Relaxed point defects in BaPSe3 (P21/c)

Each is one defect in a periodic cell, named by the atoms that it adds and removes. Nearby atoms may have rearranged, and its site needn't be the most stable one. Unless it was free, the lattice is the bulk crystal's, which may come from another functional.

One interstitial P atom (Ba12P13Se36, charge +3), loosely relaxed in r2SCAN:
61
Lattice="7.0923 8.0463 0.0072 7.2548 0 10.3894 6.9297 -8.0463 -10.375" pbc="T T T"
Se 12.692 -1.591 -9.983
Se 7.501 -3.971 -7.602
Ba 13.566 0.732 -7.611
Ba 10.865 -2.97 -7.486
P 10.226 -7.018 -5.778
Se 11.9 -5.674 -5.73
P 10.247 0.989 -5.624
Se 11.834 2.477 -5.461
Se 12.801 -1.507 -5.22
Se 8.392 -6.278 -4.912
Se 8.379 1.7 -4.754
Se 9.341 -2.252 -4.643
P 10.92 -0.758 -4.362
Ba 10.345 -4.713 -2.57
Se 6.704 -4.247 -2.63
Se 13.819 -4.246 -2.561
Ba 7.24 -0.794 -2.558
Se 18.132 -0.17 -2.644
Se 3.88 -0.139 -2.56
Ba 14.55 -0.683 -2.451
Ba 10.447 3.339 -2.527
Se 11.163 -0.031 -2.336
P 6.716 3.221 -0.697
P 13.962 3.094 -0.57
P 13.889 -4.798 -0.48
Se 8.254 1.71 -0.462
Se 15.608 1.682 -0.281
Se 9.262 -2.333 -0.233
Se 9.17 5.623 -0.247
Se 16.567 -2.607 -0.13
Se 5.024 1.788 0.138
Se 12.087 -5.691 0.297
Se 12.115 2.291 0.3
Se 5.758 -1.771 0.373
Se 13.109 -1.633 0.502
P 7.433 -3.162 0.651
P 7.299 4.938 0.661
P 14.646 -3.129 0.788
P 3.02 2.286 1.259
Se 2.976 0.249 2.414
Se 10.317 0.14 2.482
Ba 10.931 4.552 2.53
Ba 10.955 -3.258 2.626
Ba 7.058 0.521 2.57
Se 7.46 4.102 2.648
Se 17.353 0.266 2.698
Ba 14.029 0.817 2.707
Se 14.707 4.217 2.721
P 10.41 0.838 4.542
Se 11.972 2.343 4.823
Se 12.819 6.363 4.794
Se 12.902 -1.645 4.955
Se 8.506 1.553 5.382
Se 9.33 5.823 5.366
Se 9.441 -2.409 5.564
P 11.006 7.181 5.679
P 11.022 -0.922 5.798
Ba 10.355 3.299 7.529
Ba 7.468 -0.836 7.695
Se 13.631 3.935 7.699
Se 8.68 1.634 10.118

One interstitial P atom (Ba12P13Se36, charge -1), loosely relaxed in r2SCAN:
61
Lattice="7.0923 8.0463 0.0072 7.2548 0 10.3894 6.9297 -8.0463 -10.375" pbc="T T T"
Se 12.855 -1.51 -9.874
Se 7.446 -3.81 -7.697
Ba 13.829 0.859 -7.713
Ba 10.742 -3.092 -7.638
P 10.174 0.941 -5.763
P 10.193 -7.097 -5.662
Se 11.754 2.436 -5.576
Se 11.743 -5.562 -5.467
Se 12.716 -1.539 -5.414
Se 8.306 1.642 -4.876
Se 8.319 -6.398 -4.764
Se 9.276 -2.259 -4.615
P 10.875 -0.778 -4.484
Se 3.892 -0.136 -2.775
Se 13.657 -4.182 -2.63
Se 6.512 -4.09 -2.637
Ba 14.417 -0.818 -2.564
Ba 10.235 3.366 -2.61
Ba 10.31 -4.789 -2.528
Ba 7.158 -0.655 -2.452
Se 11.12 0.023 -2.476
Se 18.25 -0.099 -2.421
P 13.865 -4.887 -0.58
P 13.82 3.126 -0.627
P 6.786 3.388 -0.582
Se 15.376 1.589 -0.457
Se 8.284 1.8 -0.38
Se 9.311 -2.478 -0.299
Se 16.352 -2.328 -0.241
Se 4.629 0.907 -0.208
Se 9.394 5.797 -0.246
Se 12.024 -5.652 0.339
Se 11.956 2.439 0.292
Se 12.881 -1.66 0.373
P 4.899 3.033 0.356
Se 5.996 -1.671 0.543
P 14.507 -3.102 0.635
P 7.499 -3.265 0.654
P 7.547 5.071 0.668
Se 10.027 0.145 2.376
Ba 13.903 0.716 2.541
Ba 6.654 1.005 2.497
Ba 10.944 -3.25 2.56
Se 17.256 0.199 2.583
Se 3.127 0.274 2.655
Se 14.793 3.969 2.669
Se 7.762 4.303 2.698
Ba 11.053 4.894 2.661
P 10.289 0.87 4.407
Se 11.926 2.312 4.666
Se 12.855 -1.639 4.788
Se 12.959 6.584 4.951
Se 9.344 -2.399 5.418
Se 8.5 1.669 5.382
P 10.941 -0.926 5.581
Se 9.56 5.712 5.675
P 11.108 7.241 5.907
Se 13.912 4.064 7.725
Ba 7.601 -0.661 7.8
Ba 10.593 3.204 7.803
Se 8.582 1.747 10.038

One interstitial P atom (Ba12P13Se36, charge -3), relaxed in r2SCAN:
61
Lattice="7.0923 8.0463 0.0072 7.2548 0 10.3894 6.9297 -8.0463 -10.375" pbc="T T T"
Se 12.825 -1.655 -9.922
Ba 13.702 1.139 -7.949
Ba 10.956 -3.1 -7.568
Se 8.214 -4.409 -6.563
P 10.142 -7.396 -5.784
P 10.35 1.092 -5.823
Se 11.82 2.7 -5.654
Se 11.711 -5.874 -5.622
Se 12.937 -1.317 -5.53
Se 8.41 1.676 -4.955
Se 15.438 1.171 -4.686
Se 9.631 -2.102 -4.553
P 11.165 -0.558 -4.51
Se 13.483 -4.285 -3.079
Ba 7.02 -0.743 -2.884
Ba 10.263 -4.862 -2.757
Se 6.514 -4.103 -2.786
Ba 10.228 3.356 -2.666
Se 18.196 -0.311 -2.512
Se 11.501 0.296 -2.54
Ba 14.528 -1.157 -2.411
Se 3.719 -0.041 -2.417
P 13.713 -4.631 -0.838
P 13.791 3.208 -0.735
P 6.702 3.123 -0.596
Se 15.22 -6.311 -0.52
Se 9.183 -2.284 -0.471
Se 8.254 1.58 -0.517
Se 15.363 1.712 -0.525
Se 9.285 5.581 -0.255
Se 16.308 -2.575 0.008
Se 11.837 -5.517 0.072
Se 11.95 2.493 0.217
Se 5.746 -1.616 0.307
Se 12.876 -1.538 0.399
Se 4.87 2.431 0.376
P 7.375 -3.061 0.467
P 7.431 4.86 0.651
P 14.345 -3.142 1.057
Ba 10.88 -3.123 2.423
Se 17.492 0.373 2.526
Ba 14.006 0.832 2.472
Se 14.686 4.248 2.522
Se 2.936 -0.084 2.554
Se 10.142 0.216 2.56
Ba 6.829 0.72 2.58
Ba 11.007 4.717 2.629
Se 7.653 4.066 2.673
P 15.06 -2.363 3.04
Se 13.273 -1.752 4.33
P 10.348 0.845 4.655
Se 12.001 2.291 4.834
Se 12.976 6.343 4.908
Se 8.487 1.718 5.462
Se 9.401 -2.325 5.571
Se 9.55 5.466 5.604
P 11.094 6.997 5.82
P 11.065 -0.878 5.9
Ba 7.531 -0.715 7.804
Se 13.728 3.912 7.775
Ba 10.383 3.236 7.919

One interstitial P atom (Ba12P13Se36, charge +2, atomic moments summing to 0.6 μB), loosely relaxed in r2SCAN:
61
Lattice="7.0923 8.0463 0.0072 7.2548 0 10.3894 6.9297 -8.0463 -10.375" pbc="T T T"
Se 12.721 -1.682 -10.016
Ba 13.513 0.738 -7.689
Se 7.377 -3.884 -7.605
Ba 10.795 -3.078 -7.6
P 10.157 -7.127 -5.734
Se 11.789 -5.705 -5.735
P 10.236 0.931 -5.695
Se 11.807 2.438 -5.506
Se 12.791 -1.581 -5.328
Se 8.337 -6.359 -4.858
Se 8.379 1.662 -4.821
Se 9.332 -2.287 -4.678
P 10.934 -0.812 -4.448
Ba 10.31 -4.738 -2.586
Se 13.763 -4.29 -2.576
Se 6.656 -4.153 -2.636
Se 18.156 -0.153 -2.559
Ba 10.399 3.332 -2.578
Ba 14.503 -0.76 -2.491
Ba 7.314 -0.739 -2.532
Se 3.953 -0.111 -2.531
Se 11.156 -0.066 -2.424
P 6.917 3.198 -0.703
P 13.923 3.143 -0.592
P 13.811 -4.808 -0.48
Se 8.458 1.694 -0.407
Se 15.529 1.677 -0.344
Se 9.303 -2.369 -0.235
Se 9.276 5.713 -0.232
Se 16.445 -2.515 -0.145
Se 4.939 2.008 0.097
Se 11.974 -5.633 0.312
Se 12.067 2.366 0.275
Se 5.837 -1.68 0.414
Se 12.998 -1.609 0.457
P 7.419 4.933 0.632
P 7.454 -3.14 0.652
P 14.545 -3.104 0.764
P 2.96 2.026 1.321
Se 10.297 0.179 2.52
Se 2.869 0.017 2.554
Se 17.321 0.205 2.635
Ba 7.02 0.689 2.562
Se 7.567 4.135 2.647
Ba 11.012 4.63 2.563
Ba 10.966 -3.212 2.658
Ba 13.992 0.81 2.651
Se 14.72 4.19 2.709
P 10.42 0.884 4.578
Se 12.007 2.366 4.834
Se 12.864 6.44 4.841
Se 12.926 -1.605 4.961
Se 8.542 1.619 5.445
Se 9.422 5.711 5.509
Se 9.467 -2.352 5.581
P 11.058 -0.874 5.822
P 11.03 7.156 5.781
Ba 7.501 -0.805 7.733
Ba 10.497 3.272 7.686
Se 13.878 3.911 7.666
Se 8.574 1.62 10.114

One interstitial P atom (Ba12P13Se36, charge -2, atomic moments summing to 0.5 μB), loosely relaxed in r2SCAN:
61
Lattice="7.0923 8.0463 0.0072 7.2548 0 10.3894 6.9297 -8.0463 -10.375" pbc="T T T"
Se 12.811 -1.66 -9.939
Ba 13.703 0.947 -7.848
Ba 10.953 -3.156 -7.612
Se 8.162 -4.491 -6.682
P 10.206 -7.356 -5.757
P 10.3 1.036 -5.842
Se 11.789 2.625 -5.687
Se 11.764 -5.824 -5.584
Se 12.893 -1.409 -5.479
Se 8.382 1.67 -4.97
Se 15.477 1.229 -4.704
Se 9.545 -2.174 -4.632
P 11.082 -0.628 -4.526
Ba 7.039 -0.749 -2.866
Se 13.551 -4.224 -2.827
Se 6.527 -4.134 -2.804
Ba 10.283 -4.847 -2.688
Ba 10.223 3.345 -2.678
Ba 14.521 -1.01 -2.479
Se 18.223 -0.266 -2.488
Se 11.367 0.209 -2.542
Se 3.737 -0.026 -2.421
P 13.76 -4.725 -0.658
P 13.793 3.208 -0.743
P 6.713 3.131 -0.606
Se 9.189 -2.291 -0.461
Se 8.258 1.585 -0.52
Se 15.374 1.719 -0.496
Se 15.303 -6.306 -0.39
Se 9.289 5.6 -0.245
Se 16.337 -2.492 -0.127
Se 11.882 -5.521 0.228
Se 11.945 2.49 0.19
Se 5.748 -1.607 0.284
Se 12.822 -1.531 0.29
Se 4.87 2.438 0.352
P 7.364 -3.06 0.461
P 7.431 4.866 0.644
P 14.382 -3.019 0.84
Ba 10.841 -3.09 2.463
Se 10.153 0.253 2.55
Se 17.42 0.282 2.519
Ba 13.941 0.848 2.466
Se 14.658 4.257 2.522
Se 3.042 -0.014 2.569
Ba 6.833 0.733 2.571
Ba 11.013 4.742 2.628
Se 7.652 4.089 2.672
P 14.983 -2.454 2.951
Se 13.261 -1.779 4.298
P 10.356 0.881 4.646
Se 11.993 2.337 4.848
Se 12.997 6.35 4.933
Se 8.488 1.697 5.481
Se 9.435 -2.318 5.556
Se 9.559 5.526 5.616
P 11.13 7.029 5.848
P 11.07 -0.839 5.89
Ba 7.566 -0.727 7.819
Se 13.741 3.925 7.767
Ba 10.399 3.248 7.883

One interstitial Se atom (Ba12P12Se37, charge +2), loosely relaxed in r2SCAN:
61
Lattice="7.0923 8.0463 0.0072 7.2548 0 10.3894 6.9297 -8.0463 -10.375" pbc="T T T"
Se 12.672 -1.78 -9.952
Ba 11.051 -3.908 -7.871
Ba 13.873 0.628 -7.82
Se 7.323 -3.977 -7.673
Se 8.825 -1.682 -7.463
P 10.264 1.094 -5.761
P 10.262 -7.2 -5.739
Se 12.657 -1.69 -5.58
Se 11.918 2.461 -5.578
Se 11.919 -5.818 -5.374
Se 9.094 -2.08 -4.996
Se 8.388 -6.422 -4.915
Se 8.392 1.766 -4.931
P 10.915 -0.775 -4.696
Se 6.638 -4.1 -2.704
Ba 10.293 -4.835 -2.561
Se 13.671 -4.132 -2.608
Ba 14.416 -0.751 -2.587
Se 10.988 -0.294 -2.604
Ba 10.334 3.4 -2.599
Ba 7.183 -0.622 -2.511
Se 18.066 -0.258 -2.468
Se 3.877 -0.11 -2.523
P 6.848 3.083 -0.693
P 13.853 3.176 -0.658
P 13.84 -4.914 -0.593
Se 8.484 1.668 -0.422
Se 15.405 1.651 -0.397
Se 9.253 -2.379 -0.302
Se 9.225 5.692 -0.235
Se 16.303 -2.333 -0.025
Se 5.015 2.172 0.091
Se 11.963 2.457 0.179
Se 11.99 -5.648 0.311
Se 5.794 -1.662 0.376
Se 12.826 -1.651 0.414
P 7.404 -3.126 0.592
P 7.394 4.844 0.607
P 14.379 -3.144 0.66
Se 3.209 0.249 2.542
Se 10.234 0.211 2.526
Se 17.437 0.445 2.506
Ba 10.872 -3.176 2.635
Ba 6.912 0.631 2.597
Ba 13.755 0.893 2.552
Se 7.599 4.048 2.635
Se 14.666 4.197 2.647
Ba 10.943 4.79 2.596
P 10.355 0.932 4.584
Se 11.934 2.423 4.837
Se 12.868 -1.528 4.938
Se 12.859 6.344 4.973
Se 8.487 1.64 5.462
Se 9.372 5.668 5.543
Se 9.412 -2.314 5.573
P 10.993 -0.831 5.817
P 11 7.088 5.844
Se 13.873 3.869 7.683
Ba 7.444 -0.751 7.817
Ba 10.472 3.302 7.754
Se 8.528 1.696 10.016

One interstitial Se atom (Ba12P12Se37, charge +4), loosely relaxed in r2SCAN:
61
Lattice="7.0923 8.0463 0.0072 7.2548 0 10.3894 6.9297 -8.0463 -10.375" pbc="T T T"
Se 5.515 -6.009 -7.911
Se 7.438 -4.199 -7.799
Ba 10.914 -3.453 -7.824
Ba 14.54 -0.558 -7.687
P 10.418 -7.22 -5.954
P 10.449 0.924 -5.718
Se 11.944 -5.711 -5.578
Se 8.412 -6.581 -5.299
Se 12.685 -1.891 -5.337
Se 12.136 2.317 -5.33
Se 9.141 -2.156 -5.113
Se 8.611 1.769 -4.947
P 10.886 -0.944 -4.575
Ba 9.994 -4.745 -3.156
Se 13.654 -4.118 -2.7
Ba 7.391 -0.578 -2.652
Se 6.649 -4.074 -2.637
Ba 14.47 -0.738 -2.631
Se 18.062 -0.171 -2.602
Se 11.041 -0.275 -2.521
Ba 10.372 3.389 -2.479
Se 4.046 0.029 -2.418
P 13.217 -4.442 -0.66
P 6.895 3.004 -0.698
P 13.941 3.105 -0.642
Se 15.519 1.614 -0.466
Se 8.544 1.628 -0.355
Se 9.522 -2.528 -0.25
Se 16.272 -2.512 -0.17
Se 9.252 5.778 -0.231
Se 13.233 -6.587 -0.063
Se 10.966 -4.57 -0.087
Se 5.043 2.269 0.198
Se 5.729 6.167 0.23
Se 12.101 2.379 0.272
Se 6.198 -1.62 0.359
P 7.436 4.8 0.509
Se 12.936 -1.446 0.636
P 7.559 -3.266 0.668
P 14.37 -3.068 0.694
Se 3.599 0.12 2.359
Se 17.743 0.377 2.524
Se 10.343 0.243 2.609
Ba 7.041 0.747 2.646
Se 7.66 4.122 2.585
Ba 11.151 4.721 2.558
Ba 14.071 0.852 2.694
Se 14.846 4.129 2.717
Ba 11.016 -3.077 2.978
P 10.469 0.982 4.654
Se 12.079 2.449 4.857
Se 12.983 -1.471 5.046
Se 12.985 6.342 4.958
Se 9.465 5.695 5.408
Se 8.613 1.728 5.541
Se 9.537 -2.248 5.746
P 11.1 7.126 5.733
P 11.115 -0.74 5.941
Ba 10.669 3.397 7.738
Se 14.026 3.77 7.658
Ba 7.444 -0.742 7.767

One interstitial Se atom (Ba12P12Se37, charge -2), loosely relaxed in r2SCAN:
61
Lattice="7.0923 8.0463 0.0072 7.2548 0 10.3894 6.9297 -8.0463 -10.375" pbc="T T T"
Ba 11.123 -3.163 -8.201
Ba 13.669 0.88 -7.872
Se 7.466 -3.78 -7.773
P 10.111 -7.171 -5.959
Se 11.702 -5.685 -5.819
P 10.265 0.933 -5.807
Se 12.79 -1.606 -5.551
Se 11.823 2.43 -5.491
Se 8.279 -6.394 -5.022
Se 9.311 -2.309 -4.914
Se 8.408 1.603 -4.869
P 10.929 -0.878 -4.651
Ba 10.227 -4.731 -2.749
Se 13.551 -4.065 -2.707
Se 6.512 -4.122 -2.595
Ba 14.458 -0.725 -2.648
Se 11.122 -0.213 -2.579
Se 18.028 0.091 -2.645
Ba 7.386 -0.687 -2.5
Se 6.718 2.968 -2.51
Se 3.992 -0.205 -2.366
Ba 10.217 3.17 -2.43
P 13.742 -4.751 -0.649
P 13.867 3.133 -0.574
Se 15.356 -6.217 -0.384
Se 15.461 1.653 -0.422
Se 16.29 -2.355 -0.334
P 6.923 2.704 -0.328
Se 9.325 -2.461 -0.25
Se 9.072 5.49 -0.156
Se 8.583 1.272 -0.115
Se 19.335 -0.762 0.179
Se 11.872 -5.396 0.252
Se 12.886 -1.507 0.418
Se 12.033 2.388 0.361
Se 5.885 -1.691 0.467
Se 5.019 1.943 0.522
P 14.445 -3.03 0.594
P 7.47 -3.173 0.656
P 7.312 4.552 0.909
Se 2.878 -0.004 2.445
Se 17.368 0.267 2.523
Ba 10.973 4.79 2.636
Ba 11.046 -3.194 2.699
Se 10.334 0.097 2.696
Ba 13.998 0.765 2.656
Se 14.788 4.148 2.714
Ba 7.001 0.533 2.777
Se 8.014 3.593 2.825
P 10.456 0.849 4.737
Se 12.027 2.357 4.89
Se 12.856 6.426 5.027
Se 12.951 -1.625 5.063
Se 8.601 1.576 5.628
Se 9.453 5.67 5.601
Se 9.485 -2.386 5.725
P 10.958 7.25 5.761
P 11.086 -0.917 5.978
Ba 10.568 3.252 7.898
Ba 7.5 -0.658 7.959
Se 12.663 5.352 9.207

One interstitial Se atom (Ba12P12Se37, charge -4), loosely relaxed in r2SCAN:
61
Lattice="7.0923 8.0463 0.0072 7.2548 0 10.3894 6.9297 -8.0463 -10.375" pbc="T T T"
Ba 13.758 1.056 -7.943
Ba 10.99 -3.4 -7.695
Se 7.478 -3.737 -7.537
P 10.189 0.894 -5.879
P 9.578 -7.668 -5.747
Se 11.715 2.451 -5.674
Se 12.818 -1.364 -5.614
Se 12.143 -5.312 -5.343
Se 8.332 1.612 -4.977
Se 9.351 -2.324 -4.798
P 10.937 -0.828 -4.642
Se 15.154 1.464 -4.521
Se 13.297 -4.51 -3.309
Ba 10.232 -4.889 -2.727
Ba 10.27 3.332 -2.685
Se 6.524 -4 -2.627
Ba 14.381 -1.18 -2.633
Ba 7.512 -0.746 -2.577
Se 11.128 -0.062 -2.602
Se 4.246 -0.129 -2.529
Se 18.154 -0.09 -2.402
P 6.859 3.162 -1.01
P 13.9 -4.681 -0.761
Se 8.475 1.67 -0.589
P 13.835 3.222 -0.612
Se 15.346 1.663 -0.459
Se 15.446 -6.259 -0.417
Se 9.417 5.744 -0.41
Se 9.356 -2.42 -0.287
Se 16.435 -2.392 -0.151
Se 12.007 -5.421 0.207
Se 11.964 2.527 0.279
Se 5.948 6.294 0.336
Se 13.002 -1.609 0.436
P 7.578 4.811 0.366
Se 5.968 -1.533 0.487
P 7.487 -3.09 0.635
Se 4.84 2.228 0.557
P 14.578 -3.165 0.738
Se 7.825 3.992 2.377
Se 17.259 0.109 2.489
Ba 13.951 0.816 2.522
Se 3.633 1.399 2.539
Ba 11.038 -3.139 2.593
Se 10.27 0.241 2.566
Ba 11.047 4.864 2.632
Se 14.805 4.18 2.67
Ba 6.824 0.944 2.78
Se 8.709 6.823 3.494
P 10.529 0.99 4.608
Se 12.154 2.429 4.778
Se 13.023 -1.59 4.873
Se 12.787 6.608 4.938
Se 9.552 -2.177 5.623
Se 8.742 1.776 5.578
P 11.212 -0.774 5.796
P 10.891 7.045 6.015
Se 9.778 5.167 6.135
Se 14.26 4.2 7.382
Ba 7.465 -0.53 7.782
Ba 11.009 3.118 8.156

One interstitial Se atom (Ba12P12Se37, charge +1, atomic moments summing to 0.6 μB), loosely relaxed in r2SCAN:
61
Lattice="7.0923 8.0463 0.0072 7.2548 0 10.3894 6.9297 -8.0463 -10.375" pbc="T T T"
Se 12.688 -1.721 -9.962
Se 7.396 -3.975 -7.758
Ba 10.974 -3.658 -7.821
Ba 13.825 0.697 -7.814
P 10.229 -7.21 -5.783
P 10.241 1.049 -5.68
Se 11.865 -5.794 -5.473
Se 12.69 -1.617 -5.526
Se 11.879 2.454 -5.546
Se 8.365 -6.443 -4.929
Se 8.356 1.718 -4.861
Se 9.275 -2.274 -4.685
P 10.917 -0.804 -4.563
Se 13.607 -4.199 -2.673
Se 6.604 -4.113 -2.683
Ba 10.266 -4.85 -2.577
Ba 14.446 -0.805 -2.589
Ba 10.315 3.371 -2.586
Ba 7.263 -0.688 -2.514
Se 18.11 -0.217 -2.505
Se 3.927 -0.142 -2.523
Se 11.129 -0.079 -2.533
P 6.793 3.109 -0.654
P 13.808 -4.952 -0.646
P 13.839 3.175 -0.639
Se 15.376 1.636 -0.397
Se 8.424 1.68 -0.4
Se 16.35 -2.498 -0.305
Se 9.28 -2.39 -0.285
Se 9.229 5.681 -0.253
Se 4.956 2.257 0.182
Se 11.941 2.487 0.212
Se 11.957 -5.661 0.28
Se 5.825 -1.653 0.397
Se 12.904 -1.688 0.374
P 14.466 -3.196 0.57
P 7.426 -3.131 0.608
P 7.387 4.879 0.614
Se 3.144 0.18 2.519
Se 10.213 0.174 2.526
Se 17.403 0.531 2.546
Ba 13.713 0.903 2.548
Ba 10.948 -3.2 2.609
Ba 6.881 0.691 2.584
Se 7.592 4.108 2.648
Ba 10.939 4.809 2.593
Se 14.703 4.19 2.659
Se 15.994 -1.439 2.856
P 10.354 0.902 4.582
Se 11.909 2.42 4.825
Se 12.906 -1.531 4.926
Se 12.876 6.369 4.929
Se 8.481 1.602 5.462
Se 9.45 -2.341 5.564
Se 9.417 5.645 5.555
P 11.03 -0.854 5.814
P 11.018 7.104 5.821
Se 13.814 3.871 7.712
Ba 7.45 -0.791 7.787
Ba 10.439 3.23 7.758
Se 8.469 1.617 9.96

One interstitial Se atom (Ba12P12Se37, charge +3, atomic moments summing to 0.6 μB), loosely relaxed in r2SCAN:
61
Lattice="7.0923 8.0463 0.0072 7.2548 0 10.3894 6.9297 -8.0463 -10.375" pbc="T T T"
Se 5.639 -6.002 -7.969
Se 7.481 -4.194 -7.73
Ba 10.964 -3.465 -7.744
Ba 14.539 -0.632 -7.552
P 10.388 -7.209 -5.859
P 10.44 0.951 -5.783
Se 11.942 -5.729 -5.478
Se 12.077 2.405 -5.431
Se 8.386 -6.585 -5.186
Se 12.685 -1.898 -5.228
Se 9.139 -2.108 -5.084
Se 8.584 1.762 -5
P 10.886 -0.882 -4.567
Ba 9.962 -4.66 -3.08
Se 14.033 -4.223 -2.678
Se 6.588 -4.062 -2.689
Ba 7.302 -0.599 -2.647
Ba 14.514 -0.762 -2.512
Se 11.046 -0.17 -2.529
Se 18.074 -0.184 -2.536
Se 3.967 -0.038 -2.486
Ba 10.328 3.354 -2.497
P 13.466 -4.573 -0.663
P 6.842 2.999 -0.693
P 13.911 3.185 -0.661
Se 15.556 1.763 -0.461
Se 8.464 1.586 -0.371
Se 9.253 -2.261 -0.294
Se 11.296 -4.383 -0.227
Se 9.243 5.704 -0.205
Se 16.41 -2.518 -0.077
Se 13.819 -6.637 0.008
Se 4.982 2.283 0.198
Se 12.094 2.372 0.243
Se 5.85 -1.623 0.313
Se 5.754 6.173 0.305
P 7.414 4.762 0.543
P 7.413 -3.102 0.594
Se 13.037 -1.486 0.635
P 14.484 -3.106 0.71
Se 3.543 0.162 2.443
Se 10.312 0.217 2.539
Se 17.753 0.347 2.486
Ba 6.972 0.665 2.607
Ba 14.093 0.91 2.639
Se 7.636 4.051 2.612
Ba 11.115 4.689 2.59
Se 14.713 4.256 2.654
Ba 10.911 -3.101 2.808
P 10.454 0.935 4.588
Se 12.071 2.391 4.84
Se 12.939 -1.52 4.975
Se 12.952 6.337 4.988
Se 8.591 1.664 5.461
Se 9.444 5.695 5.45
Se 9.495 -2.311 5.665
P 11.083 7.121 5.798
P 11.069 -0.802 5.866
Ba 10.613 3.33 7.722
Se 13.983 3.767 7.664
Ba 7.463 -0.78 7.761

One interstitial Se atom (Ba12P12Se37, charge -1, atomic moments summing to 0.6 μB), loosely relaxed in r2SCAN:
61
Lattice="7.0923 8.0463 0.0072 7.2548 0 10.3894 6.9297 -8.0463 -10.375" pbc="T T T"
Ba 10.993 -3.165 -7.984
Ba 13.73 0.9 -7.8
Se 7.476 -3.766 -7.722
P 10.145 -7.194 -5.883
P 10.273 0.902 -5.791
Se 11.725 -5.698 -5.714
Se 12.803 -1.603 -5.513
Se 11.818 2.422 -5.499
Se 8.317 -6.424 -4.943
Se 9.348 -2.357 -4.886
Se 8.409 1.553 -4.86
P 10.941 -0.891 -4.609
Ba 10.262 -4.771 -2.669
Se 13.597 -4.111 -2.658
Se 6.531 -4.166 -2.593
Ba 14.447 -0.751 -2.597
Se 18.115 -0.015 -2.587
Se 6.684 2.987 -2.618
Ba 7.368 -0.786 -2.528
Se 11.115 -0.231 -2.538
Ba 10.262 3.13 -2.51
Se 3.987 -0.145 -2.409
P 13.779 -4.772 -0.591
P 13.866 3.111 -0.56
P 6.9 2.614 -0.476
Se 15.462 1.632 -0.395
Se 15.408 -6.223 -0.327
Se 16.322 -2.341 -0.274
Se 9.161 5.488 -0.313
Se 9.303 -2.471 -0.238
Se 8.558 1.243 -0.164
Se 11.909 -5.423 0.305
Se 19.397 -0.823 0.323
Se 12.898 -1.533 0.434
Se 4.991 1.996 0.445
Se 12.021 2.371 0.357
Se 5.858 -1.721 0.498
P 7.333 4.557 0.516
P 14.472 -3.035 0.633
P 7.456 -3.195 0.682
Se 2.948 0.031 2.492
Se 17.37 0.236 2.543
Ba 14.002 0.762 2.649
Ba 10.856 4.754 2.625
Ba 11.013 -3.178 2.695
Se 10.27 0.153 2.653
Se 7.61 3.948 2.663
Se 14.793 4.112 2.727
Ba 6.933 0.611 2.753
P 10.441 0.898 4.689
Se 12.018 2.393 4.847
Se 12.918 -1.599 5.026
Se 12.879 6.393 4.985
Se 8.59 1.693 5.549
Se 9.462 5.655 5.636
Se 9.457 -2.34 5.708
P 11.008 7.198 5.787
P 11.06 -0.874 5.938
Ba 7.551 -0.535 7.886
Ba 10.557 3.27 7.903
Se 12.784 5.392 9.239

One interstitial Se atom (Ba12P12Se37, charge -3, atomic moments summing to 0.6 μB), loosely relaxed in r2SCAN:
61
Lattice="7.0923 8.0463 0.0072 7.2548 0 10.3894 6.9297 -8.0463 -10.375" pbc="T T T"
Ba 13.632 1.096 -7.919
Ba 10.987 -3.323 -7.658
Se 7.484 -3.694 -7.577
P 9.65 -7.605 -5.957
P 10.189 0.931 -5.843
Se 12.831 -1.334 -5.574
Se 11.693 2.507 -5.626
Se 12.184 -5.321 -5.348
Se 8.313 1.615 -4.949
Se 9.375 -2.291 -4.786
Se 8.186 -6.469 -4.748
P 10.951 -0.783 -4.603
Se 13.377 -4.535 -3.297
Ba 10.275 -4.859 -2.745
Ba 10.268 3.33 -2.66
Se 6.528 -4.024 -2.649
Ba 14.462 -1.048 -2.628
Ba 7.468 -0.738 -2.561
Se 11.149 -0.035 -2.561
Se 4.163 -0.183 -2.504
Se 18.131 -0.09 -2.47
P 13.937 -4.736 -0.76
P 6.908 3.137 -0.759
P 13.858 3.207 -0.633
Se 8.517 1.648 -0.473
Se 15.386 1.658 -0.484
Se 9.395 5.705 -0.361
Se 9.338 -2.403 -0.297
Se 16.468 -2.408 -0.183
Se 12.005 -5.428 0.161
Se 5.049 2.388 0.335
Se 11.995 2.488 0.265
Se 13.009 -1.615 0.371
Se 5.947 6.334 0.398
Se 5.941 -1.569 0.512
P 7.574 4.866 0.517
P 7.484 -3.11 0.628
P 14.588 -3.159 0.688
Ba 11.039 -3.155 2.546
Se 17.289 0.172 2.509
Ba 13.965 0.754 2.517
Se 7.782 4.021 2.515
Se 10.263 0.2 2.566
Se 3.642 1.495 2.577
Se 14.805 4.136 2.654
Ba 11.055 4.773 2.672
Ba 6.85 0.923 2.78
Se 8.743 6.909 3.32
P 10.514 0.919 4.617
Se 12.148 2.351 4.819
Se 12.971 -1.651 4.897
Se 12.847 6.56 4.916
Se 9.475 -2.237 5.613
Se 8.709 1.72 5.569
P 11.153 -0.854 5.826
P 10.939 7.084 5.915
Se 9.721 5.253 6.008
Se 14.025 4.036 7.602
Ba 7.444 -0.571 7.825
Ba 10.754 3.097 8.02
Se 8.537 1.723 10.037
